Relaxed crystal structures

Y(OH)3 (P63/m), relaxed in PBE:
{"group": "P6_3/m", "cell": {"a": 6.371, "c": 3.539}, "sites": [["Y", "2c", "1/3", "2/3", 0.25], ["O", "6h", 0.3984, 0.0864, 0.25], ["H", "6h", 0.2805, 0.1405, 0.25]]}

YO(OH) (P-421m), relaxed in PBE:
{"group": "P-42_1m", "cell": {"a": 5.599, "c": 5.469}, "sites": [["Y", "4e", 0.2196, 0.7196, 0.1987], ["O", "2a", 0, 0, 0], ["O", "2c", 0, 0.5, 0.9096], ["O", "4e", 0.3238, 0.8238, 0.6014], ["H", "4e", 0.2166, 0.7166, 0.6917]]}

YO(OH) (P21/m), relaxed in PBE:
{"group": "P2_1/m", "cell": {"a": 4.329, "b": 3.666, "c": 6.006, "beta": 109}, "sites": [["Y", "2e", 0.1682, 0.25, 0.3121], ["O", "2e", 0.7348, 0.25, 0.4507], ["O", "2e", 0.7516, 0.25, 0.9386], ["H", "2e", 0.5222, 0.25, 0.9254]]}

YO(OH) (Pmn21), relaxed in PBE:
{"group": "Pmn2_1", "cell": {"a": 3.511, "b": 4.882, "c": 5.497}, "sites": [["Y", "2a", 0, 0.218, 0], ["O", "2a", 0, 0.4854, 0.3685], ["O", "2a", 0, 0.0175, 0.639], ["H", "2a", 0, 0.3189, 0.4765]]}

YO(OH) (P213), relaxed in PBE:
{"group": "P2_13", "cell": {"a": 5.632}, "sites": [["Y", "4a", 0.0179, 0.0179, 0.0179], ["O", "4a", 0.3612, 0.3612, 0.3612], ["O", "4a", 0.634, 0.634, 0.634], ["H", "4a", 0.4651, 0.4651, 0.4651]]}

YO(OH) (Pca21), relaxed in PBE:
{"group": "Pca2_1", "cell": {"a": 5.625, "b": 5.562, "c": 5.599}, "sites": [["Y", "4a", 0.0343, 0.3031, 0.25], ["O", "4a", 0.3931, 0.0824, 0.1491], ["O", "4a", 0.7521, 0.4499, 0.497], ["H", "4a", 0.5282, 0.1761, 0.2073]]}

Y2O3 (C2/m), relaxed in PBE:
{"group": "C2/m", "cell": {"a": 14.064, "b": 3.502, "c": 8.656, "beta": 100.45}, "sites": [["Y", "4i", 0.6352, 0, 0.4883], ["Y", "4i", 0.6911, 0, 0.137], ["Y", "4i", 0.9678, 0, 0.1862], ["O", "4i", 0.1276, 0, 0.2818], ["O", "4i", 0.8254, 0, 0.0306], ["O", "4i", 0.7933, 0, 0.3772], ["O", "4i", 0.4706, 0, 0.3427], ["O", "2b", 0, 0.5, 0]]}

Y(OH)3 (R3c), relaxed in PBE:
{"group": "R3c", "cell": {"a": 5.99, "c": 15.519}, "sites": [["Y", "6a", 0, 0, 0], ["O", "18b", 0.3771, 0.0077, 0.2439], ["H", "18b", 0.3231, 0.102, 0.206]]}

YO(OH) (R3), relaxed in PBE:
{"group": "R3", "cell": {"a": 7.992, "c": 9.694}, "sites": [["Y", "3a", 0, 0, 0], ["Y", "9b", 0.0108, 0.5158, 0.9717], ["O", "3a", 0, 0, 0.3147], ["O", "3a", 0, 0, 0.5943], ["O", "9b", 0.022, 0.7547, 0.0927], ["O", "9b", 0.0963, 0.4186, 0.5174], ["H", "3a", 0, 0, 0.4905], ["H", "9b", 0.0302, 0.4903, 0.4834]]}

YHO (F-43m), relaxed in PBE:
{"group": "F-43m", "cell": {"a": 5.296}, "sites": [["Y", "4a", 0, 0, 0], ["O", "4c", 0.25, 0.25, 0.25], ["H", "4d", 0.75, 0.75, 0.75]]}
